Relaxed surfaces of Ti2BS (R-3m)

Miller indices refer to the conventional cell with roughly a = 3.3 Å, c = 16.9 Å. A slab's termination, or an adsorbate's site, needn't be the most stable one. Unless it was free, the lattice is the bulk crystal's, which may come from another functional.

A (10-14) slab (7 B, 7 S and 14 Ti atoms), relaxed in PBEsol:
28
Lattice="3.2676 0 0 0 6.7474 0 0 0 29.0111" pbc="T T F"
S 1.634 1.719 7.254
B 1.634 5.094 7.487
Ti 0 3.606 7.56
Ti 0 6.657 7.666
B 0 0.003 9.816
S 0 3.357 9.845
Ti 1.634 5.249 9.75
Ti 1.634 1.508 9.87
Ti 0 0.081 12.033
B 1.634 1.593 12.142
S 1.634 4.975 12.184
Ti 0 3.1 12.27
Ti 1.634 1.647 14.349
B 0 3.165 14.506
S 0 6.539 14.506
Ti 1.634 4.682 14.662
Ti 0 3.23 16.741
S 1.634 1.355 16.827
B 1.634 4.737 16.87
Ti 0 6.249 16.978
Ti 1.634 4.822 19.141
S 0 2.973 19.166
B 0 6.326 19.195
Ti 1.634 1.081 19.261
Ti 0 6.42 21.345
B 1.634 1.236 21.524
Ti 0 2.724 21.451
S 1.634 4.61 21.757

A (0001) slab (6 B, 6 S and 12 Ti atoms), relaxed in PBEsol:
24
Lattice="3.2676 0 0 0 5.6597 0 0 0 31.4813" pbc="T T F"
S 0 0.105 7.412
Ti 1.634 4.821 8.925
Ti 0 1.782 9.036
B 0 3.772 10.092
B 1.634 0.936 10.176
Ti 1.634 2.844 11.309
Ti 0 5.636 11.368
S 0 1.894 12.938
S 1.634 4.705 12.954
Ti 1.634 0.943 14.547
Ti 0 3.771 14.553
B 0 0 15.741
B 1.634 2.83 15.741
Ti 0 1.889 16.928
Ti 1.634 4.717 16.934
S 1.634 0.955 18.527
S 0 3.766 18.544
Ti 0 0.023 20.114
Ti 1.634 2.816 20.172
B 1.634 4.724 21.306
B 0 1.887 21.389
Ti 0 3.878 22.446
Ti 1.634 0.838 22.557
S 0 5.555 24.069

A (10-17) slab (14 B, 14 S and 28 Ti atoms), relaxed in PBEsol:
56
Lattice="6.5353 0 0 -1.6338 8.6539 0 0 0 27.5043" pbc="T T F"
S -0.001 5.069 7.193
Ti 1.549 3.559 8.085
Ti 4.985 3.558 8.087
B 3.266 2.103 8.299
B 0 2.067 8.375
Ti 1.643 0.672 8.827
Ti 4.892 0.677 8.838
S 1.648 7.505 9.004
S 4.888 7.514 9.004
Ti -0.002 5.801 9.679
Ti 3.269 5.867 9.822
B 1.634 4.334 10.095
B 4.901 4.335 10.098
Ti 3.267 2.89 10.421
Ti 0.001 2.863 10.478
S 1.643 1.096 11.092
S 4.893 1.097 11.096
Ti 1.622 7.967 11.575
Ti 4.911 7.971 11.573
B -0.002 6.493 11.864
B 3.269 6.506 11.885
Ti 1.626 5.02 12.197
Ti 4.908 5.018 12.201
S 0.001 3.269 12.875
S 3.267 3.263 12.855
Ti 1.634 1.501 13.51
Ti 4.902 1.498 13.505
B 0 0.001 13.75
B 1.634 8.653 13.754
Ti 0 7.153 13.994
Ti 3.267 7.156 13.999
S 1.633 5.385 14.629
S 4.903 5.391 14.65
Ti 0.008 3.634 15.308
Ti 3.261 3.636 15.303
B 4.9 2.148 15.619
B 1.636 2.161 15.64
Ti 0.011 0.687 15.929
Ti 3.258 0.682 15.931
S -0.009 7.558 16.412
S 3.276 7.556 16.408
Ti 1.633 5.791 17.027
Ti 4.902 5.764 17.083
B 0 4.32 17.409
B 3.268 4.318 17.406
Ti 4.9 2.787 17.682
Ti 1.636 2.853 17.825
S -0.014 1.149 18.5
S 3.281 1.14 18.5
Ti -0.009 7.982 18.677
Ti 3.277 7.977 18.666
B 1.634 6.587 19.129
B 4.903 6.55 19.206
Ti 0.085 5.095 19.42
Ti 3.184 5.096 19.418
S 1.635 3.585 20.311
